Relaxed structures: amorphous SiO2/HfO2 with an oxide layer of 75% Al and 25% Bi

Each slab has the added oxide between SiO2 below and HfO2 above. Learned potentials melted, quenched and relaxed it. DFT then relaxed only its middle, for up to 12 steps.

A slab (Al6Bi2Hf24O108Si24), relaxed in r2SCAN:
164
Lattice="10.5 0 0 0 10.5 0 0 0 30" pbc="T T F"
O 4.485 0.013 5.329
O 4.401 7.62 5.391
O 4.502 2.638 5.875
Si 3.951 9.093 5.928
O 2.312 8.982 5.969
O 3.802 5.15 6.071
Si 5.057 1.201 6.326
O 6.688 1.162 6.491
O 2.048 3.235 6.703
Si 3.596 3.694 6.719
Si 4.222 6.594 6.672
O 0.42 6.954 7.106
Si 1.615 8.083 7.178
O 10.227 4.294 7.328
O 8.996 0.065 7.378
O 5.656 6.439 7.414
O 4.698 9.013 7.391
O 8.428 6.353 7.604
O 2.917 7.122 7.587
Si 7.608 0.792 7.807
O 4.47 0.941 7.843
Si 0.862 3.185 7.803
Si 9.959 5.845 7.845
O 0.477 1.61 7.986
O 0.916 9.347 7.979
Si 10.395 0.1 8.24
O 4.059 3.789 8.267
Si 6.963 6.134 8.306
Si 5.059 10.08 8.539
O 6.933 4.547 8.597
O 8.03 2.126 8.678
O 6.671 10.283 8.706
O 1.39 3.783 9.23
O 10.2 5.819 9.441
Si 7.289 3.267 9.505
Si 4.342 3.072 9.708
O 6.891 6.916 9.726
O 10.06 0.101 9.833
O 5.862 2.548 9.848
O 3.282 1.882 10.002
O 4.331 9.941 9.957
Si 0.698 4.86 10.273
O 8.339 3.661 10.618
Si 3.385 0.468 10.798
O 1.952 5.781 10.793
O 1.929 10.256 10.794
Si 0.484 0.366 11.122
O 4.268 4.007 11.057
Si 7.026 7.697 11.137
O 8.168 8.811 11.143
O 5.527 8.148 11.565
O 0.016 4.34 11.674
O 0.335 7.622 11.778
O 0.567 1.765 11.908
Si 1.671 6.809 12.036
O 2.949 7.811 12.22
Al 9.503 8.579 12.212
O 3.801 0.79 12.302
Al 8.489 3.987 12.313
O 6.722 4.221 12.444
Si 5.172 4.371 12.381
O 7.526 6.753 12.417
O 10.154 10.185 12.396
O 4.651 5.87 12.644
Si 4.481 7.46 12.57
Bi 1.751 3.546 12.88
Al 10.055 1.236 13.432
O 8.914 2.654 13.409
O 1.555 5.835 13.356
O 6.228 1.204 13.602
Al 4.554 1.586 13.62
O 4.583 3.439 13.635
O 8.841 5.156 13.845
Si 8.204 6.641 13.874
O 9.156 8.039 13.982
O 4.838 7.943 14.091
O 0.617 2.417 14.412
O 8.689 0.339 14.513
Si 7.186 0.981 14.848
O 3.487 1.712 15.028
O 0.619 10.303 14.958
O 7.132 6.809 15.136
O 2.464 4.153 15.228
Al 9.607 9.466 15.247
Hf 9.347 3.464 15.343
Si 5.435 7.002 15.26
Al 4.182 3.876 15.43
O 4.729 5.599 15.443
O 7.455 2.422 15.644
Bi 1.795 6.074 15.557
O 6.461 10.429 15.813
Hf 1.772 1.141 15.961
O 10.385 5.155 15.958
O 5.459 7.933 16.573
O 10.421 2.424 16.741
O 9.194 8.788 16.791
O 3.125 10.244 16.857
O 4.841 3.446 17.074
O 8.36 4.21 17.206
Hf 5.093 9.968 17.191
Hf 7.441 7.624 17.418
Hf 6.874 2.873 17.688
O 1.766 5.206 17.692
O 2.253 1.839 17.884
O 1.683 7.766 17.902
O 0.608 10.345 17.851
O 8.198 1.363 17.97
Hf 10.116 4.991 18.035
O 5.531 1.213 18.23
O 9.204 6.76 18.173
O 6.84 9.267 18.37
Hf 10.158 1.526 18.568
Hf 10.412 8.487 18.638
Hf 3.681 2.867 18.788
Si 2.098 6.42 18.758
O 6.507 6.647 18.764
O 4.254 9.273 18.938
Hf 2.504 10.373 18.927
O 10.069 3.471 19.416
O 3.5 6.273 19.513
Hf 7.212 0.562 19.686
O 0.691 6.276 19.657
O 7.023 2.714 19.755
O 9.195 0.231 19.933
O 2.251 3.85 19.898
Hf 5.594 7.986 20.007
O 1.325 9.178 20.052
O 3.649 1.239 20.188
O 1.038 1.298 20.177
O 4.787 3.827 20.185
O 9.541 8.26 20.642
O 6.798 9.4 20.828
Hf 0.65 3.217 21.179
Hf 3.382 5.009 21.274
O 4.174 8.306 21.314
Hf 0.131 10.209 21.54
Hf 6.077 3.191 21.605
O 6.609 7 21.616
Hf 0.264 6.823 21.67
O 6.821 1.153 21.757
O 2.276 6.524 21.902
Hf 3.18 1.433 22.137
O 10.37 4.857 22.183
Hf 8.042 8.476 22.219
O 10.328 1.689 22.28
O 2.428 3.361 22.309
O 5.062 4.985 22.411
O 1.894 10.488 22.441
O 7.85 3.564 22.475
O 0.808 8.399 22.689
Hf 2.899 8.557 22.692
O 8.984 10.155 22.836
O 9.106 6.898 22.925
O 4.896 2.175 22.961
Hf 5.936 0.24 23.374
Hf 8.618 1.814 23.395
Hf 5.703 6.698 23.434
O 4.016 10.289 23.393
O 6.501 8.768 23.545
Hf 8.742 4.941 23.61
O 3.949 7.429 23.937
O 7.088 5.699 24.409
O 9.34 3.285 24.514
O 7.176 1.121 24.565

A slab (Al6Bi2Hf24O108Si24), relaxed in r2SCAN:
164
Lattice="10.5 0 0 0 10.5 0 0 0 29" pbc="T T F"
O 0.985 2.749 5.349
O 1.237 5.369 5.476
O 4.037 5.784 5.547
O 2.121 0.061 5.723
O 10.129 0.573 5.724
O 2.299 7.861 5.701
O 9.185 4.072 5.931
Si 0.334 4.105 6.046
O 6.572 4.59 6.035
Si 2.515 6.272 6.024
O 8.583 8.67 6.028
Si 1.067 1.28 6.058
O 7.373 2.01 6.111
O 6.233 7.219 6.095
Si 5.492 5.781 6.361
Si 7.741 3.559 6.562
Si 1.964 9.177 6.598
Si 9.562 9.841 6.636
O 6.373 9.893 6.568
Si 7.108 8.425 6.727
Si 7.122 0.737 7.126
O 0.416 9.106 7.148
O 1.441 1.63 7.627
O 0.587 4.054 7.647
O 2.531 6.176 7.641
O 8.574 0.166 7.653
O 5.068 5.57 7.921
O 2.905 9.26 7.924
O 7.752 3.458 8.218
O 3.155 3.699 8.191
O 7.347 8.009 8.287
O 6.284 1.317 8.382
Si 1.657 3.068 8.363
Si 3.575 5.255 8.476
Si 6.821 2.622 9.28
Si 2.961 9.311 9.505
O 4.384 8.584 9.687
Si 8.018 8.118 9.792
O 5.637 3.574 9.921
O 2.975 0.372 9.964
O 1.524 2.671 9.953
O 3.62 5.323 10.078
O 9.368 8.996 10.071
O 8.563 6.648 10.24
O 1.621 8.642 10.178
O 5.907 6.306 10.351
O 7.73 2.201 10.58
O 0.418 0.4 10.72
Si 1.801 1.236 10.682
Si 5.115 4.929 10.673
Si 5.351 7.811 10.718
O 6.774 8.633 10.724
Si 0.267 9.283 10.867
O 7.597 4.594 11.575
Si 8.447 5.979 11.688
Si 7.763 3.028 11.994
O 4.38 7.613 11.961
O 2.308 1.347 12.213
O 9.933 5.495 12.213
O 4.837 4.824 12.287
O 0.307 8.857 12.447
O 9.206 3.008 12.838
O 7.797 6.947 12.795
O 6.565 2.573 12.953
Al 4.065 6.306 13.098
Si 10.011 4.355 13.347
O 2.361 6.863 13.504
Si 2.723 0.87 13.692
Al 1.364 8.319 13.712
O 1.011 4.059 13.871
O 2.787 9.64 13.877
O 3.928 1.865 14.113
Hf 5.2 3.454 14.116
Al 6.808 6.742 14.165
O 5.228 7.363 14.178
O 6.791 4.897 14.442
O 3.838 5.08 14.511
O 1.503 1.246 14.691
O 9.379 4.942 14.744
Al 4.18 8.686 14.694
O 5.079 10.084 15.125
Bi 9.522 0.507 15.247
Al 1.153 2.885 15.197
Hf 2.188 5.863 15.33
O 0.757 7.78 15.353
Si 7.995 5.096 15.549
O 7.466 1.063 15.559
O 7.62 6.685 15.766
O 3.415 7.545 15.876
O 5.628 3.115 16.048
Si 6.36 10.434 16.004
O 10.206 2.392 16.083
O 2.123 3.927 16.21
O 7.099 9.054 16.332
O 8.078 4.324 16.944
O 9.8 9.807 16.976
Bi 3.671 2.473 17.257
O 5.842 0.702 17.38
Hf 0.26 8.06 17.443
O 1.727 6.307 17.459
Hf 7.035 2.585 17.592
O 5.369 6.144 17.649
Hf 6.991 7.582 17.702
O 1.559 1.443 17.777
O 9.031 6.951 17.837
O 8.807 1.586 17.945
Hf 3.631 7.427 17.869
Al 10.466 2.267 17.959
O 2.198 8.893 17.995
O 5.078 8.677 18.243
O 5.342 2.888 18.621
O 0.036 3.929 18.649
O 3.33 4.079 18.713
O 7.385 9.125 19.029
Hf 8.869 5.282 19.087
Hf 8.915 10.415 19.134
O 7.339 3.924 19.232
Hf 5.411 4.833 19.213
Hf 1.679 5.094 19.15
O 0.042 9.155 19.24
Hf 5.574 10.359 19.221
Hf 1.724 10.494 19.151
O 3.657 0.665 19.53
O 3.487 6.411 19.647
O 7.091 6.389 19.582
O 7.112 1.083 19.701
O 0.068 1.231 19.684
O 0.123 6.311 19.713
O 1.845 5.181 21.293
O 5.354 5.186 21.289
O 8.851 5.185 21.295
O 1.847 10.429 21.291
O 5.356 10.432 21.289
O 8.857 10.432 21.284
O 1.85 2.453 21.491
O 5.352 2.457 21.481
O 8.851 2.459 21.482
O 1.86 7.706 21.488
O 5.359 7.709 21.479
O 8.862 7.707 21.487
Hf 0.098 1.339 21.774
Hf 3.602 1.341 21.776
Hf 7.104 1.341 21.77
Hf 0.108 6.589 21.781
Hf 3.608 6.592 21.774
Hf 7.108 6.592 21.775
Hf 1.85 3.924 22.876
Hf 5.354 3.926 22.87
Hf 8.851 3.925 22.876
Hf 1.86 9.175 22.876
Hf 5.361 9.174 22.871
Hf 8.861 9.177 22.872
O 3.601 5.216 23.242
O 7.099 5.218 23.248
O 0.103 10.463 23.245
O 3.605 10.466 23.244
O 7.113 10.466 23.239
O 0.097 2.772 23.303
O 3.604 2.776 23.301
O 7.1 2.775 23.299
O 0.102 5.214 23.253
O 0.113 8.022 23.308
O 3.615 8.024 23.303
O 7.108 8.025 23.3

A slab (Al6Bi2Hf24O108Si24), relaxed in r2SCAN:
164
Lattice="10.5 0 0 0 10.5 0 0 0 29" pbc="T T F"
O 5.09 1.649 5.491
O 2.459 2.173 5.506
O 3.092 10.142 5.473
O 7.808 2.2 5.756
O 2.63 7.328 5.78
Si 3.602 1.123 5.976
O 6.095 4.151 6.017
O 10.441 2.784 6.071
O 9.418 0.23 6.234
Si 6.279 2.517 6.207
O 2.141 4.635 6.164
O 0.182 6.115 6.226
Si 3.26 8.761 6.324
Si 1.507 3.139 6.403
Si 9.194 1.832 6.532
O 4.846 8.746 6.547
Si 1.749 6.162 6.556
O 8.343 5.433 6.663
O 9.32 8.074 6.79
Si 6.777 5.261 7.008
O 6.265 6.781 6.963
O 7.219 9.412 7.086
Si 9.443 6.507 7.162
Si 8.832 9.543 7.187
Si 6.088 8.315 7.453
O 3.617 1.126 7.607
O 6.202 2.205 7.806
O 2.619 8.9 7.801
O 1.699 2.822 7.998
O 8.988 1.961 8.157
O 1.749 6.509 8.164
O 6.53 4.688 8.508
Si 3.077 2.262 8.634
O 4.138 3.494 8.734
O 9.324 9.931 8.685
O 9.465 6.393 8.794
Si 5.746 3.326 8.884
Si 2.61 7.685 8.876
O 5.972 8.357 9.086
O 3.969 6.852 9.19
Si 9.158 0.899 9.372
O 0.375 3.923 10.032
Si 9.872 5.273 10.023
O 0.006 1.271 10.144
O 2.507 1.994 10.114
Si 5.217 7.398 10.131
O 1.87 8.224 10.238
O 7.921 0.977 10.388
O 6.057 2.832 10.379
O 8.383 4.744 10.391
Si 0.985 2.472 10.554
O 5.879 6.027 10.656
O 8.043 7.292 10.918
Si 7.416 5.805 11.165
Si 6.821 1.738 11.302
O 0.026 6.109 11.253
O 4.974 8.439 11.366
O 9.99 8.974 11.528
Si 1.118 8.778 11.601
O 5.721 0.606 11.748
Si 8.615 8.288 12.043
O 1.695 10.241 11.973
O 1.163 2.419 12.181
Si 5.775 9.561 12.263
O 7.365 9.277 12.373
O 7.517 2.559 12.506
O 7.444 5.387 12.672
Bi 1.484 5.642 12.659
O 1.463 7.745 12.852
Si 1.603 1.029 12.997
O 8.849 7.476 13.423
O 3.107 1.175 13.613
O 5.045 9.438 13.73
Si 7.739 2.898 14.091
O 0.542 0.761 14.169
Al 7.402 5.902 14.298
O 9.212 3.369 14.516
O 0.57 5.502 14.597
Al 3.761 10.393 14.559
O 6.752 4.169 14.693
O 7.181 1.583 14.8
O 6.026 6.853 14.779
Bi 10.136 7.611 15.069
Al 10.462 4.004 15.574
O 8.552 6.282 15.62
O 2.393 9.976 15.614
Hf 6.092 8.511 15.724
O 7.873 9.344 15.71
Al 1.064 0.92 15.836
Al 6.085 1.22 16.023
O 1.267 2.774 15.982
O 4.918 10.372 15.987
Al 5.678 4.162 16.092
O 4.929 2.541 16.201
O 4.216 4.85 16.8
O 10.272 0.407 17.013
O 9.85 4.618 17.163
O 4.463 7.981 17.204
O 6.841 4.71 17.343
Hf 3.028 3.011 17.422
O 1.877 7.907 17.44
O 7.04 0.843 17.46
O 2.293 1.054 17.508
O 7.02 7.886 17.527
O 9.59 7.94 17.47
Hf 3.102 9.602 17.553
Hf 8.564 9.801 17.621
O 1.941 4.698 17.652
Hf 8.483 6.112 17.718
Hf 3.179 6.329 17.852
O 4.659 2.77 18.782
O 4.714 9.94 18.855
Hf 0.634 0.985 18.956
Hf 0.431 4.315 18.997
Hf 0.523 7.968 19.038
Hf 5.783 8.084 19.047
Hf 5.954 1.132 19.116
O 9.994 2.577 19.059
Hf 5.897 4.465 19.105
O 9.941 6.15 19.212
O 4.704 6.24 19.167
O 9.935 9.78 19.247
O 2.017 2.799 19.363
O 2.008 9.675 19.356
O 7.253 6.174 19.476
O 2.026 6.423 19.526
O 7.224 9.732 19.453
O 7.088 2.807 19.562
O 0.847 1.012 21.125
O 6.097 1.007 21.137
O 0.842 4.508 21.125
O 6.092 4.502 21.139
O 0.845 8.01 21.127
O 6.094 7.998 21.138
O 3.376 1.007 21.321
O 8.625 1.005 21.33
O 3.372 4.511 21.323
O 8.619 4.502 21.338
O 3.374 8.01 21.323
O 8.622 8.005 21.334
Hf 2.259 2.758 21.604
Hf 7.508 2.752 21.625
Hf 2.258 6.259 21.607
Hf 7.508 6.253 21.625
Hf 2.259 9.759 21.607
Hf 7.511 9.755 21.621
Hf 4.842 1.005 22.718
Hf 10.1 1.006 22.716
Hf 4.841 4.507 22.719
Hf 10.1 4.503 22.717
Hf 4.841 8.006 22.719
Hf 10.098 8.005 22.717
O 0.895 2.759 23.082
O 3.696 2.758 23.134
O 6.138 2.753 23.098
O 0.894 6.257 23.083
O 3.695 6.26 23.138
O 6.139 6.251 23.098
O 8.954 6.257 23.147
O 0.893 9.761 23.082
O 3.695 9.757 23.141
O 6.137 9.755 23.088
O 8.952 9.757 23.147
O 8.953 2.752 23.15

A slab (Al6Bi2Hf24O108Si24), relaxed in r2SCAN:
164
Lattice="10.5 0 0 0 10.5 0 0 0 29" pbc="T T F"
O 4.387 8.602 5.345
O 2.157 7.042 5.485
O 7.006 9.18 5.51
O 1.742 9.541 5.563
O 4.971 0.527 5.755
O 9.665 8.575 5.772
Si 2.89 8.423 5.92
Si 5.517 9.542 6.061
O 5.868 2.868 6.199
O 2.182 4.626 6.224
O 10.315 5.756 6.164
O 10.125 0.453 6.292
O 7.888 6.806 6.268
Si 8.16 8.385 6.343
O 8.047 4.34 6.369
Si 0.329 9.527 6.382
O 3.144 2.26 6.508
Si 1.388 6 6.462
Si 4.702 1.822 6.666
O 0.4 2.81 6.683
Si 8.85 5.644 6.833
Si 1.938 3.24 6.987
Si 7.188 3.207 7.091
O 8.286 2.009 7.247
Si 9.874 1.693 7.264
O 3.113 8.473 7.537
O 5.635 9.435 7.675
O 8.072 8.752 7.938
O 0.643 9.047 7.92
O 1.496 6.551 7.993
O 4.987 1.571 8.259
O 8.966 5.626 8.456
Si 1.843 8.073 8.461
O 1.97 3.516 8.572
O 6.578 3.609 8.561
O 10.328 1.296 8.749
Si 6.776 9.222 8.802
Si 5.573 2.603 9.411
O 6.516 7.858 9.786
O 4.233 3.379 9.984
Si 2.595 3.619 10.014
Si 9.132 5.247 10.03
O 2.171 8.378 10.002
O 9.888 3.839 10.127
O 6.712 10.146 10.122
Al 10.288 2.178 10.246
O 2.44 5.05 10.729
O 10.138 6.302 10.714
O 6.357 2.225 10.773
O 7.713 5.24 10.844
O 1.696 2.539 10.87
Bi 5.72 5.689 10.904
O 8.949 1.492 11.127
Si 6.666 8.788 11.156
Al 1.076 5.842 11.483
Si 1.986 8.816 11.561
O 0.891 10.011 11.74
Si 7.542 1.727 11.825
O 8.077 8.639 11.938
O 1.557 7.38 12.236
O 5.575 8.155 12.163
O 3.256 9.285 12.391
O 6.971 0.341 12.544
O 5.388 5.09 12.801
Si 0.434 0.27 13.112
O 0.548 1.867 13.089
O 7.705 2.73 13.111
Bi 2.183 3.076 13.075
O 1.177 5.023 13.143
Si 8.011 9.713 13.156
Al 4.378 8.477 13.448
O 9.406 10.439 13.402
O 3.627 6.902 14.068
Hf 1.574 6.759 14.269
Al 4.773 5.49 14.357
O 10.437 7.877 14.38
O 1.204 10.194 14.43
O 7.529 9.213 14.578
Si 8.102 2.846 14.677
O 9.561 3.577 14.918
O 4.713 9.312 14.931
O 4.029 4.045 15.064
O 7.047 3.901 15.345
Si 0.386 9.106 15.35
O 8.101 1.464 15.498
O 5.862 6.223 15.534
O 1.839 2.873 15.565
Al 8.095 10.257 15.844
O 4.101 1.431 16.019
O 1.424 5.685 15.973
Si 3.445 2.918 16.078
O 1.643 8.298 16.082
Si 7.007 5.275 16.168
Hf 0.324 3.971 16.282
O 9.749 9.779 16.267
O 8.499 5.867 16.475
Hf 4.816 10.178 16.599
O 6.803 10.1 17.096
O 3.403 3.342 17.618
O 6.384 5.132 17.701
Hf 1.673 7.017 17.665
O 3.713 8.434 17.702
O 10.042 2.795 17.795
O 7.11 2.533 18.044
O 10.359 7.944 18.047
O 6.926 7.723 18.097
O 0.308 5.396 18.156
Hf 8.743 6.742 18.281
Al 8.62 1.818 18.38
O 3.183 5.886 18.377
Hf 5.081 6.719 18.381
O 8.756 0.129 18.948
O 5.003 10.417 18.862
O 1.611 10.473 19.144
Hf 6.859 9.445 19.16
Hf 6.772 3.914 19.38
Hf 3.529 4.059 19.428
Hf 10.439 9.429 19.42
Hf 10.304 3.989 19.49
O 8.538 5.221 19.505
Hf 3.313 9.463 19.466
O 5.185 5.353 19.793
O 1.728 7.985 19.796
O 5.079 2.839 19.942
O 1.652 3.276 19.907
O 5.139 8.099 19.914
O 8.634 8.201 19.908
O 8.714 2.718 19.968
O 3.392 4.047 21.559
O 6.894 4.044 21.558
O 10.391 4.047 21.557
O 3.399 9.293 21.554
O 6.893 9.296 21.556
O 10.4 9.298 21.553
O 3.395 1.519 21.744
O 6.89 1.518 21.749
O 6.897 6.766 21.746
O 10.392 1.521 21.751
O 3.393 6.768 21.755
O 10.389 6.77 21.752
Hf 1.643 2.636 22.037
Hf 5.142 2.638 22.039
Hf 8.641 2.636 22.039
Hf 1.642 7.884 22.037
Hf 5.146 7.884 22.038
Hf 8.642 7.886 22.037
Hf 3.395 0.049 23.136
Hf 10.394 0.049 23.137
Hf 6.892 0.051 23.14
Hf 3.39 5.298 23.144
Hf 6.893 5.3 23.141
Hf 10.388 5.299 23.142
O 1.64 4.003 23.513
O 5.139 4.006 23.514
O 8.64 4.006 23.513
O 1.647 9.253 23.508
O 5.146 9.256 23.51
O 8.647 9.259 23.505
O 1.647 1.194 23.561
O 5.14 1.199 23.567
O 8.641 1.199 23.566
O 1.636 6.445 23.567
O 5.145 6.447 23.565
O 8.639 6.451 23.572

A slab (Al6Bi2Hf24O108Si24), relaxed in r2SCAN:
164
Lattice="10.5 0 0 0 10.5 0 0 0 29" pbc="T T F"
O 1.002 2.716 5.488
O 2.278 7.878 5.51
O 2.104 0.169 5.551
O 9.487 4.816 5.606
O 1.642 5.239 5.617
O 3.65 2.209 5.754
O 10.461 9.365 5.813
Si 0.465 4.179 6.031
Si 2.14 1.703 6.103
Si 1.547 9.244 6.092
O 4.192 6.049 6.196
Si 2.596 6.413 6.215
O 9.032 7.354 6.196
O 7.857 9.764 6.159
O 6.905 5.936 6.254
O 5.622 3.816 6.353
O 6.033 1.217 6.525
Si 8.516 5.862 6.467
Si 9.152 8.893 6.625
Si 4.952 2.414 6.701
Si 5.515 5.344 6.868
Si 6.982 0.121 7.227
O 0.287 3.91 7.621
O 2.01 1.713 7.739
O 1.738 9.137 7.696
O 2.138 6.531 7.77
O 8.753 5.523 8.031
O 6.092 9.52 8.057
O 8.085 0.843 8.211
O 4.447 2.524 8.252
O 9.304 9.105 8.26
O 5.449 5.414 8.504
O 3.814 0.083 8.619
Si 2.284 7.912 8.592
Si 9.769 4.477 8.721
Si 3.244 1.565 8.781
O 3.886 8.082 8.841
Si 4.805 9.402 9.028
Si 8.851 10.308 9.208
O 8.688 3.552 9.537
O 10.087 0.536 9.933
O 0.487 4.371 9.94
O 1.361 7.941 9.879
O 2.605 2.364 10.084
Si 5.685 5.724 10.079
O 6.59 7.082 10.222
O 7.861 9.614 10.24
O 6.424 4.38 10.619
O 5.36 9.326 10.561
Si 1.463 3.356 10.789
O 4.234 5.914 10.828
Si 7.862 3.702 10.925
Si 6.802 8.572 10.89
Si 1.152 8.316 11.427
Si 0.114 0.625 11.463
O 7.683 2.229 11.619
O 0.626 2.181 11.667
O 1.285 9.977 11.684
O 2.222 4.452 11.803
O 8.674 4.692 11.949
O 10.175 8.032 11.888
Si 3.105 5.855 11.999
O 2.221 7.268 12.126
O 9.253 0.204 12.389
O 7.396 8.436 12.365
Si 7.821 1.096 12.779
O 6.414 0.228 12.895
O 6.54 5.836 12.932
Al 9.008 8.602 13.011
Si 8.06 5.465 13.245
O 3.788 5.83 13.465
O 8.871 6.818 13.727
Al 5.337 6.568 13.919
O 5.178 8.314 13.941
Si 5.49 9.911 14.015
O 4.031 0.096 14.158
O 8.142 1.568 14.245
O 8.207 4.568 14.575
O 9.656 8.964 14.738
Bi 1.843 4.047 15.002
Al 9.645 7.249 15.219
Al 2.96 0.651 15.392
Bi 2.495 7.963 15.386
O 0.46 2.679 15.536
O 5.706 5.831 15.487
O 0.631 6.33 15.496
O 1.649 9.945 15.469
O 6.283 10.187 15.452
O 3.229 2.424 15.594
Al 6.848 4.431 15.589
Al 7.327 1.189 15.724
O 6.317 2.753 15.706
O 8.809 0.802 16.727
Hf 10.246 9.847 16.749
O 9.353 7.617 16.94
O 3.818 0.469 16.981
Hf 4.784 2.419 17.009
O 4.103 7.945 17.014
O 1.726 4.459 17.24
O 4.422 4.376 17.343
O 7.078 4.791 17.286
O 1.454 7.994 17.327
O 9.676 4.474 17.427
O 6.663 7.937 17.408
O 6.361 1.002 17.499
O 1 0.792 17.56
Hf 0.301 2.763 17.55
Hf 5.531 6.184 17.595
Hf 5.476 9.597 17.57
Hf 0.269 6.153 17.688
O 9.284 9.632 18.574
Hf 7.951 0.975 18.833
O 3.917 2.424 18.836
Hf 8.152 7.917 18.818
Hf 2.632 0.729 18.866
O 9.288 2.49 18.858
Hf 3.024 4.375 18.879
Hf 8.184 4.386 18.888
Hf 2.848 7.957 18.882
O 4.037 6.224 19.005
O 4.077 9.619 19.044
O 9.322 6.267 19.13
O 1.518 2.743 19.264
O 6.868 2.736 19.346
O 1.555 6.122 19.284
O 6.76 6.156 19.322
O 6.783 9.662 19.274
O 1.586 9.569 19.419
O 2.699 0.91 20.978
O 7.946 0.906 20.966
O 2.702 4.407 20.985
O 7.949 4.413 20.968
O 2.699 7.903 20.978
O 7.947 7.904 20.973
O 0.174 0.908 21.168
O 5.419 0.898 21.166
O 0.175 4.405 21.172
O 5.424 4.401 21.175
O 0.174 7.906 21.166
O 5.422 7.899 21.172
Hf 6.535 2.65 21.45
Hf 1.292 2.656 21.466
Hf 1.293 6.156 21.463
Hf 6.541 6.151 21.46
Hf 1.29 9.655 21.457
Hf 6.536 9.651 21.455
Hf 3.955 0.898 22.563
Hf 9.202 0.905 22.552
Hf 3.958 4.398 22.568
Hf 9.202 4.405 22.555
Hf 3.954 7.897 22.563
Hf 9.205 7.905 22.555
O 2.663 2.65 22.941
O 7.91 2.658 22.917
O 2.662 6.157 22.94
O 7.912 6.156 22.934
O 2.663 9.655 22.929
O 7.911 9.661 22.924
O 5.106 2.645 22.985
O 10.35 2.654 22.987
O 5.106 6.147 22.99
O 10.352 6.157 22.981
O 5.106 9.648 22.988
O 10.352 9.655 22.98

A slab (Al6Bi2Hf24O108Si24), relaxed in r2SCAN:
164
Lattice="10.5 0 0 0 10.5 0 0 0 29" pbc="T T F"
O 3.56 4.599 5.326
O 1.228 3.155 5.529
O 6.222 5.467 5.58
O 5.62 2.829 5.653
O 1.014 5.761 5.679
O 0.452 0.403 5.924
O 6.392 0.08 6.037
Si 5.069 4.354 5.973
Si 2.032 4.522 5.978
O 8.871 6.285 5.994
O 6.923 8.059 6.102
O 0.21 8.219 6.184
Si 7.275 6.494 6.335
Si 0.953 1.858 6.49
Si 10.4 6.647 6.48
Si 6.131 1.59 6.604
Si 7.186 9.444 6.916
Si 10.399 9.663 6.856
O 8.786 9.761 7.027
O 2.431 1.623 7.1
O 7.603 1.926 7.164
O 10.278 2.245 7.544
O 4.848 4.446 7.58
O 2.263 4.556 7.59
O 5.017 1.381 7.758
O 8.531 4.134 7.919
O 7.056 6.276 7.927
Si 8.781 2.547 8.051
O 0.083 6.417 8.09
Si 3.51 1.493 8.292
O 0.661 9.747 8.302
Si 3.548 4.322 8.549
O 6.623 9.384 8.451
Si 7.683 5.137 8.858
O 3.064 0.186 9.101
O 3.448 2.837 9.196
O 8.502 2.119 9.543
Si 10.241 6.489 9.637
Si 1.633 10.046 9.568
O 3.585 5.319 9.797
O 6.613 4.632 9.944
O 8.894 5.647 9.88
O 9.946 8.007 10.098
Si 6.463 9.364 10.075
O 2.074 8.707 10.375
O 0.792 0.541 10.526
O 1.084 6.197 10.525
O 6.975 0.297 10.645
O 7.494 8.272 10.669
O 5.089 8.875 10.74
Si 7.82 1.633 10.918
Si 1.799 7.441 11.311
Si 8.951 8.312 11.337
Si 3.569 5.217 11.406
Si 6.5 4.238 11.529
O 6.763 2.659 11.565
O 3.351 6.882 11.788
Si 10.353 0.534 11.854
O 9.134 1.607 11.851
O 4.965 4.62 11.916
O 9.447 9.695 11.929
O 2.398 4.414 12.152
Al 4.763 8.19 12.313
O 8.886 7.255 12.519
O 7.35 4.955 12.692
O 1.041 7.797 12.668
O 0.711 0.652 13.16
O 5.76 6.987 13.176
Al 7.517 6.613 13.259
O 4.496 9.414 13.472
Si 2.188 4.392 13.802
O 1.084 5.567 14.123
Si 0.915 7.191 14.193
O 1.605 3.061 14.402
O 3.672 4.767 14.354
Al 1.478 1.337 14.547
O 9.251 2.433 14.49
O 5.626 1.115 14.641
Si 4.457 0.009 14.659
Hf 5.458 5.448 14.723
O 3.033 0.695 14.789
Bi 8.897 0.397 14.892
O 2.227 7.782 14.919
O 10.111 7.605 14.986
O 7.53 6.576 15.053
O 6.515 3.815 15.332
Bi 8.95 4.179 15.359
O 0.428 0.638 15.84
Al 6.226 2.115 15.943
Al 8.718 7.616 16.029
O 4.602 9.665 16.12
O 4.651 6.421 16.206
O 7.693 1.279 16.431
Hf 3.317 8.116 16.432
O 8.303 9.255 16.44
O 5.398 1.936 17.514
O 9.019 4.034 17.513
O 2.427 9.579 17.543
O 9.085 6.868 17.601
Hf 0.915 0.45 17.828
O 2.6 1.674 17.867
O 9.661 1.465 18.024
O 6.117 4.398 17.956
O 2.907 6.954 18.009
Hf 8.146 0.004 18.137
Hf 4.207 0.261 18.12
Hf 4.555 5.701 18.248
O 6.22 6.941 18.226
O 6.115 10.028 18.327
Hf 7.781 5.434 18.396
O 10.161 9.487 18.413
Hf 6.019 2.794 19.335
O 0.795 3.897 19.319
O 4.056 4.021 19.282
Hf 9.554 2.899 19.368
Hf 9.673 7.838 19.403
O 4.039 9.109 19.43
Hf 2.421 2.834 19.514
Hf 6.04 8.409 19.544
O 7.976 9.07 19.626
O 7.683 1.447 19.701
Al 2.794 7.729 19.689
O 7.824 3.949 19.778
O 0.965 1.306 19.894
O 4.42 1.429 19.882
O 1.038 7.196 19.881
O 8.133 6.548 20.002
O 4.363 6.699 19.997
O 2.648 2.604 21.562
O 6.15 2.608 21.56
O 9.642 2.611 21.564
O 2.664 7.853 21.556
O 6.157 7.857 21.556
O 9.649 7.858 21.562
O 2.652 0.078 21.752
O 6.157 0.081 21.75
O 9.655 0.081 21.754
O 2.656 5.326 21.755
O 6.156 5.329 21.758
O 9.656 5.332 21.765
Hf 0.903 1.194 22.045
Hf 4.404 1.195 22.04
Hf 7.904 1.2 22.043
Hf 0.908 6.442 22.045
Hf 4.408 6.444 22.042
Hf 7.904 6.448 22.048
Hf 2.654 3.858 23.148
Hf 6.153 3.858 23.148
Hf 2.658 9.106 23.14
Hf 6.157 9.11 23.14
Hf 9.655 9.111 23.145
Hf 9.652 3.859 23.152
O 0.898 2.562 23.518
O 4.403 2.564 23.515
O 7.897 2.566 23.52
O 0.913 7.812 23.512
O 4.412 7.815 23.513
O 7.901 7.817 23.52
O 0.908 5.004 23.578
O 4.402 5.008 23.573
O 7.903 5.009 23.577
O 0.906 10.253 23.571
O 4.405 10.257 23.565
O 7.907 10.26 23.568
